Relaxed crystal structures

GeSi2Te5 (P-3m1), relaxed in r2SCAN+rVV10:
{"group": "P-3m1", "cell": {"a": 3.863, "c": 18.065}, "sites": [["Ge", "1a", 0, 0, 0], ["Si", "2d", "1/3", "2/3", 0.4008], ["Te", "1b", 0, 0, 0.5], ["Te", "2d", "1/3", "2/3", 0.6831], ["Te", "2d", "1/3", "2/3", 0.9062]]}

GeSi2Te5 (C2/m), relaxed in r2SCAN+rVV10:
{"group": "C2/m", "cell": {"a": 7.323, "b": 20.293, "c": 6.934, "beta": 92.12}, "sites": [["Ge", "4h", 0, 0.2268, 0.5], ["Si", "8j", 0.1718, 0.0959, 0.8557], ["Te", "4i", 0.6546, 0, 0.2782], ["Te", "8j", 0.1695, 0.0996, 0.2235], ["Te", "8j", 0.6795, 0.2041, 0.2257]]}

GeSi2Te5 (Cmcm), relaxed in r2SCAN+rVV10:
{"group": "Cmcm", "cell": {"a": 4.037, "b": 13.669, "c": 19.216}, "sites": [["Ge", "4a", 0, 0, 0], ["Si", "8f", 0, 0.4628, 0.1483], ["Te", "4c", 0, 0.3489, 0.25], ["Te", "8f", 0, 0.0831, 0.143], ["Te", "8f", 0, 0.3558, 0.0444]]}

GeSi2Te5 (C2/m), relaxed in r2SCAN+rVV10:
{"group": "C2/m", "cell": {"a": 32.399, "b": 3.907, "c": 8.649, "beta": 96.01}, "sites": [["Si", "4i", 0.0491, 0, 0.7655], ["Si", "4i", 0.1617, 0, 0.9813], ["Ge", "4i", 0.1659, 0, 0.7031], ["Te", "4i", -0.0017, 0.5, 0.7449], ["Te", "4i", 0.0876, 0, 0.0335], ["Te", "4i", 0.0938, 0, 0.5463], ["Te", "4i", 0.2019, 0.5, 0.1099], ["Te", "4i", 0.2105, 0.5, 0.6137]]}

GeSi2Te5 (P21/c), relaxed in r2SCAN+rVV10:
{"group": "P2_1/c", "cell": {"a": 7.018, "b": 21.042, "c": 7.457, "beta": 87.16}, "sites": [["Si", "4e", 0.8907, 0.01, 0.1961], ["Si", "4e", 0.9872, 0.1472, 0.5261], ["Ge", "4e", 0.1288, 0.2374, 0.3751], ["Te", "4e", 0.2419, 0.0083, 0.1113], ["Te", "4e", 0.249, 0.0679, 0.5717], ["Te", "4e", 0.7433, 0.113, 0.3094], ["Te", "4e", 0.3513, 0.2118, 0.0984], ["Te", "4e", 0.8319, 0.1926, 0.8047]]}

GeSi2Te5 (P-1), relaxed in r2SCAN+rVV10:
{"group": "P-1", "cell": {"a": 6.693, "b": 13.035, "c": 6.399, "alpha": 82.07, "beta": 100.84, "gamma": 86.69}, "sites": [["Ge", "2i", 0.0812, 0.5043, 0.2273], ["Si", "2i", 0.8674, 0.101, 0.8565], ["Si", "2i", 0.8594, 0.2768, 0.2951], ["Te", "2i", 0.2458, 0.0745, 1.0099], ["Te", "2i", 0.7534, 0.1078, 0.4586], ["Te", "2i", 0.6833, 0.266, 0.9114], ["Te", "2i", 0.2301, 0.303, 0.348], ["Te", "2i", 0.7178, 0.4551, 0.3525]]}

GeSi2Te5 (Pc), relaxed in r2SCAN+rVV10:
{"group": "Pc", "cell": {"a": 35.722, "b": 8.333, "c": 6.891, "beta": 96.77}, "sites": [["Si", "2a", 0.9762, 0.8912, 0.9], ["Si", "2a", 0.0267, 0.612, 0.124], ["Te", "2a", 0.0471, 0.8716, 0.9796], ["Te", "2a", 0.9556, 0.632, 0.0458], ["Te", "2a", 0.0536, 0.6336, 0.4789], ["Te", "2a", 0.9498, 0.8621, 0.5462], ["Si", "2a", 0.1711, 0.8882, 0.7005], ["Si", "2a", 0.2225, 0.612, 0.9249], ["Te", "2a", 0.2421, 0.8718, 0.7778], ["Te", "2a", 0.1515, 0.628, 0.8475], ["Te", "2a", 0.2495, 0.634, 0.2798], ["Te", "2a", 0.1442, 0.866, 0.346], ["Si", "2a", 0.3666, 0.8879, 0.4961], ["Si", "2a", 0.418, 0.6122, 0.7213], ["Te", "2a", 0.4377, 0.8719, 0.5738], ["Te", "2a", 0.3471, 0.6276, 0.6431], ["Te", "2a", 0.445, 0.6342, 0.0765], ["Te", "2a", 0.3397, 0.8662, 0.1414], ["Si", "2a", 0.561, 0.8877, 0.2913], ["Si", "2a", 0.6129, 0.6148, 0.5232], ["Te", "2a", 0.6327, 0.8767, 0.3794], ["Te", "2a", 0.542, 0.626, 0.4389], ["Te", "2a", 0.6405, 0.6364, -0.1176], ["Te", "2a", 0.5343, 0.8652, -0.0641], ["Ge", "2a", 0.7095, 0.8746, 0.7487], ["Ge", "2a", 0.7078, 0.6235, 0.2555], ["Te", "2a", 0.7501, 0.8729, 0.1118], ["Te", "2a", 0.75, 0.6226, 0.6175], ["Ge", "2a", 0.8163, 0.8754, 0.4942], ["Ge", "2a", 0.8154, 0.6256, -0.0056], ["Te", "2a", 0.857, 0.873, 0.857], ["Te", "2a", 0.8564, 0.6236, 0.3556]]}

GeSi2Te5 (P21/c), relaxed in r2SCAN+rVV10:
{"group": "P2_1/c", "cell": {"a": 36.152, "b": 8.285, "c": 6.877, "beta": 97.28}, "sites": [["Si", "4e", 0.0712, 0.1379, 0.7842], ["Si", "4e", 0.1226, 0.8624, 0.0136], ["Te", "4e", 0.1415, 0.1236, 0.8651], ["Te", "4e", 0.0523, 0.8765, 0.9329], ["Te", "4e", 0.1494, 0.8851, 0.3702], ["Te", "4e", 0.0445, 0.1147, 0.4279], ["Si", "4e", 0.2643, 0.1376, 0.5762], ["Si", "4e", 0.3168, 0.864, 0.8093], ["Te", "4e", 0.3349, 0.1286, 0.664], ["Te", "4e", 0.2467, 0.8745, 0.7261], ["Te", "4e", 0.3442, 0.8876, 0.1691], ["Te", "4e", 0.2375, 0.115, 0.2196], ["Ge", "4e", 0.4122, 0.1212, 0.0236], ["Ge", "4e", 0.4114, 0.874, 0.5372], ["Te", "4e", 0.4521, 0.1247, 0.3874], ["Te", "4e", 0.4533, 0.87, 0.901]]}

GeSi2Te5 (P21/c), relaxed in r2SCAN+rVV10:
{"group": "P2_1/c", "cell": {"a": 7.459, "b": 20.76, "c": 7.431, "beta": 114.74}, "sites": [["Ge", "4e", 0.8733, 0.0105, 0.1394], ["Si", "4e", -0.0348, 0.1504, 0.5252], ["Si", "4e", 0.1027, 0.2455, 0.4694], ["Te", "4e", 0.2493, 0.0199, 0.2379], ["Te", "4e", 0.2503, 0.0728, 0.6687], ["Te", "4e", 0.6982, 0.1135, 0.1998], ["Te", "4e", 0.3368, 0.2213, 0.3139], ["Te", "4e", 0.8276, 0.177, 0.774]]}

GeSi2Te5 (P-1), relaxed in r2SCAN+rVV10:
{"group": "P-1", "cell": {"a": 7.75, "b": 10.846, "c": 7.351, "alpha": 78.15, "beta": 115.9, "gamma": 106.65}, "sites": [["Ge", "2i", 0.8811, -0.0126, 0.1423], ["Si", "2i", 0.9342, 0.2971, 0.4025], ["Si", "2i", 0.0569, 0.4859, 0.2348], ["Te", "2i", 0.2565, 0.057, 0.2379], ["Te", "2i", 0.2373, 0.22, 0.6477], ["Te", "2i", 0.6921, 0.1585, 0.1197], ["Te", "2i", 0.2371, 0.4418, 0.0484], ["Te", "2i", 0.7071, 0.3456, 0.5268]]}

GeSi2Te5 (P-1), relaxed in r2SCAN+rVV10:
{"group": "P-1", "cell": {"a": 6.845, "b": 10.949, "c": 7.33, "alpha": 77.59, "beta": 90.89, "gamma": 86.85}, "sites": [["Ge", "2i", 0.8803, 0.0153, 0.1875], ["Si", "2i", 0.9504, 0.3065, 0.4244], ["Si", "2i", 0.0635, 0.4796, 0.2144], ["Te", "2i", 0.2523, 0.0193, 0.1333], ["Te", "2i", 0.2438, 0.1604, 0.5426], ["Te", "2i", 0.7075, 0.2246, 0.225], ["Te", "2i", 0.2417, 0.4077, 0.9528], ["Te", "2i", 0.7217, 0.3831, 0.6455]]}

GeSi2Te5 (P21/c), relaxed in r2SCAN+rVV10:
{"group": "P2_1/c", "cell": {"a": 10.896, "b": 7.366, "c": 13.783, "beta": 112.08}, "sites": [["Ge", "4e", 0.0844, 0.017, 0.4014], ["Si", "4e", 0.2378, 0.6654, 0.1636], ["Si", "4e", 0.4143, 0.6764, 0.9486], ["Te", "4e", 0.06, 0.6503, 0.687], ["Te", "4e", 0.151, 0.1522, 0.6118], ["Te", "4e", 0.2385, 0.6681, 0.4984], ["Te", "4e", 0.3651, 0.1559, 0.3984], ["Te", "4e", 0.4621, 0.6426, 0.3121]]}

GeSi2Te5 (P21/c), relaxed in HSE06+D3:
{"group": "P2_1/c", "cell": {"a": 7.146, "b": 20.086, "c": 7.376, "beta": 115.58}, "sites": [["Ge", "4e", 0.8674, 0.0097, 0.1385], ["Si", "4e", 0.9512, 0.1504, 0.5248], ["Si", "4e", 0.0936, 0.2491, 0.4784], ["Te", "4e", 0.2572, 0.025, 0.237], ["Te", "4e", 0.2555, 0.0736, 0.6644], ["Te", "4e", 0.6795, 0.116, 0.1866], ["Te", "4e", 0.3393, 0.2213, 0.33], ["Te", "4e", 0.8146, 0.1691, 0.7817]]}

GeSi2Te5 (P21/c), relaxed in HSE06+D3:
{"group": "P2_1/c", "cell": {"a": 10.586, "b": 7.076, "c": 13.564, "beta": 112.2}, "sites": [["Ge", "4e", 0.0854, 0.0139, 0.4007], ["Si", "4e", 0.2425, 0.6653, 0.1619], ["Si", "4e", 0.4162, 0.6816, 0.9458], ["Te", "4e", 0.0625, 0.6431, 0.6884], ["Te", "4e", 0.1541, 0.1628, 0.612], ["Te", "4e", 0.2365, 0.6566, 0.4951], ["Te", "4e", 0.3635, 0.1606, 0.3942], ["Te", "4e", 0.4725, 0.6374, 0.3103]]}
